Relaxed surfaces of Ba3GaN3 (P63/m)

Miller indices refer to the conventional cell with roughly a = 8.0 Å, c = 5.7 Å. A slab's termination, or an adsorbate's site, needn't be the most stable one. Unless it was free, the lattice is the bulk crystal's, which may come from another functional.

A (0001) slab (12 Ba, 4 Ga and 12 N atoms), relaxed in r2SCAN+rVV10:
28
Lattice="7.9429 0 0 -3.9714 6.8787 0 0 0 24.4219" pbc="T T F"
Ba -0.915 2.441 7.918
Ba 2.315 4.865 7.918
Ba -1.4 6.451 7.918
Ga 3.971 2.293 7.957
N 5.046 0.715 8.077
N 2.068 2.151 8.077
N 4.801 4.012 8.077
N -0.795 2.85 10.66
Ga 0 4.586 10.654
N 1.901 4.765 10.66
N -1.105 6.142 10.66
Ba 5.352 0.497 10.786
Ba 1.726 1.995 10.786
Ba 4.836 4.387 10.786
Ba -0.865 2.492 13.636
Ba 2.246 4.884 13.636
Ba -1.381 6.382 13.636
N 5.077 0.736 13.762
N 2.071 2.114 13.762
Ga 3.971 2.293 13.768
N 4.767 4.028 13.762
N -0.829 2.866 16.345
N 1.904 4.728 16.345
N -1.075 6.164 16.345
Ba 5.371 0.428 16.504
Ba 1.656 2.013 16.504
Ba 4.887 4.438 16.504
Ga 0 4.586 16.465

A (10-11) slab (18 Ba, 6 Ga and 18 N atoms), relaxed in r2SCAN+rVV10:
42
Lattice="7.9429 0 0 3.9714 8.9641 0 0 0 28.6873" pbc="T T F"
Ba 6.396 1.191 8.04
Ba 4.963 5.095 8.638
N 0.777 0.669 8.781
Ba 7.067 8.53 9.441
Ga 3.961 8.18 9.658
N 10.002 8.224 9.716
N 3.057 4.168 9.79
N 5.961 2.922 10.02
Ba 8.865 2.816 10.328
Ga 4.106 2.747 10.385
N 5.093 6.93 10.526
N 3.295 1.37 11.412
Ba 10.319 6.115 11.357
Ba 5.826 0.808 12.021
Ba 6.169 4.928 12.308
N 8.698 4.291 12.888
Ba 5.386 8.667 12.909
N 10.836 7.732 13.747
Ba 3.097 3.094 13.789
Ga 7.916 2.948 13.979
N 6.012 2.809 14.1
N 5.902 6.655 14.588
Ga 3.998 6.516 14.708
N 1.078 1.732 14.94
Ba 8.817 6.37 14.898
Ba 6.528 0.798 15.778
N 3.216 5.173 15.8
Ba 5.745 4.536 16.379
Ba 6.089 8.657 16.666
Ba 1.595 3.349 17.33
N 8.619 8.094 17.275
N 6.821 2.534 18.161
Ga 7.809 6.717 18.302
Ba 3.049 6.648 18.359
N 5.953 6.542 18.668
N 8.857 5.296 18.898
N 1.912 1.24 18.971
Ga 7.953 1.285 19.03
Ba 4.847 0.934 19.246
N 11.138 8.795 19.906
Ba 6.951 4.369 20.049
Ba 5.519 8.273 20.648

A (10-12) slab (24 Ba, 8 Ga and 24 N atoms), relaxed in r2SCAN+rVV10:
56
Lattice="7.9429 0 0 0 14.9099 0 0 0 26.7897" pbc="T T F"
Ba 0.972 9.326 7.97
N 6.853 8.208 8.747
Ba 6.358 14.686 8.99
Ga 0.007 6.724 9.127
Ba 4.833 6.729 9.071
N 1.881 7.023 9.086
N 0.695 13.924 9.574
Ga 7.853 12.236 9.835
Ba 3.008 12.702 9.759
N 7.138 5.201 9.896
N 5.949 12.31 9.958
Ba 1.731 4.47 10.093
N 1.029 10.756 10.223
Ba 5.438 3.312 10.761
Ba 6.295 9.768 10.809
N 3.008 2.249 11.301
N 5.948 0.792 11.448
Ba 2.177 8.347 11.459
Ga 4.037 0.693 11.599
Ba 0.932 0.591 11.696
N 4.721 7.527 11.72
N 3.224 13.962 12.149
Ga 3.958 5.966 12.497
Ba 7.101 6.241 12.485
N 2.063 5.75 12.558
Ba 5.725 13.173 12.562
Ba 1.34 11.778 13.054
N 5.108 4.603 13.184
N 6.807 10.608 13.606
Ba 2.632 3.433 13.736
Ba 6.189 2.038 14.228
N 1.909 9.46 14.232
Ba 4.813 8.97 14.305
Ga 0.013 9.245 14.293
N 0.747 1.248 14.64
N 7.193 7.683 15.07
Ba 3.039 14.62 15.094
Ga 7.878 14.518 15.191
Ba 1.795 6.864 15.331
N 5.966 14.419 15.342
N 0.963 12.961 15.488
Ba 5.62 5.442 15.981
Ba 6.477 11.898 16.029
N 2.942 4.454 16.567
Ba 2.241 10.74 16.696
N 5.966 2.901 16.832
N 4.776 10.009 16.894
Ba 0.964 2.508 17.031
Ga 4.061 2.974 16.954
N 3.276 1.287 17.215
N 2.09 8.187 17.704
Ga 3.964 8.486 17.662
Ba 7.081 8.481 17.719
Ba 5.556 0.524 17.799
N 5.062 7.003 18.043
Ba 2.999 5.884 18.82

A (20-21) slab (24 Ba, 8 Ga and 24 N atoms), relaxed in r2SCAN+rVV10:
56
Lattice="7.9429 0 0 3.9714 13.3967 0 0 0 28.6195" pbc="T T F"
Ba 6.38 2.92 8.193
N 0.782 2.541 9.045
N 6.165 4.919 9.743
Ba 9.021 5.061 9.75
Ba 9.909 8.595 9.702
N 3.48 6.789 9.805
Ba 3.11 1.628 9.921
Ga 4.301 5.125 9.932
Ga 7.92 1.342 10.236
N 6.021 1.38 10.34
Ba 5.029 11.443 10.257
Ba 6.051 7.548 10.808
N 3.282 3.94 11.091
N 10.785 10.569 11.274
N 1.069 0.34 11.438
N 8.623 7.319 11.62
Ba 5.788 3.544 12.055
N 5.819 10.084 12.389
Ba 10.355 13.22 12.439
Ga 3.954 9.849 12.632
Ba 3.083 6.439 12.762
Ba 8.709 9.842 12.813
Ba 1.407 2.88 13.144
Ga 7.872 6.338 13.062
N 5.974 6.244 13.236
Ba 6.186 12.575 13.79
N 3.178 9.003 14.128
N 6.916 2.248 14.272
N 8.97 5.485 14.348
N 8.736 12.127 14.491
Ba 5.728 8.555 14.83
N 1.969 1.489 15.384
Ba 6.536 4.853 15.476
Ga 8.014 1.396 15.558
Ba 11.148 11.288 15.806
Ba 4.86 1.294 15.858
Ga 7.96 11.281 15.987
Ba 9.503 7.91 16.18
N 6.095 11.046 16.23
Ba 2.155 4.189 16.565
N 7.262 0.414 17
N 6.874 7.393 17.182
N 9.072 10.561 17.346
N 4.661 3.793 17.529
Ba 1.892 0.185 17.811
N 1.922 6.353 18.279
Ga 7.966 6.391 18.384
Ba 6.885 9.687 18.363
Ga 3.642 2.608 18.687
Ba 4.833 6.105 18.699
N 4.462 0.944 18.815
Ba 6.865 2.672 18.87
N 1.778 2.814 18.876
Ba 9.948 12.534 18.917
N 7.16 5.192 19.574
Ba 1.562 4.813 20.427
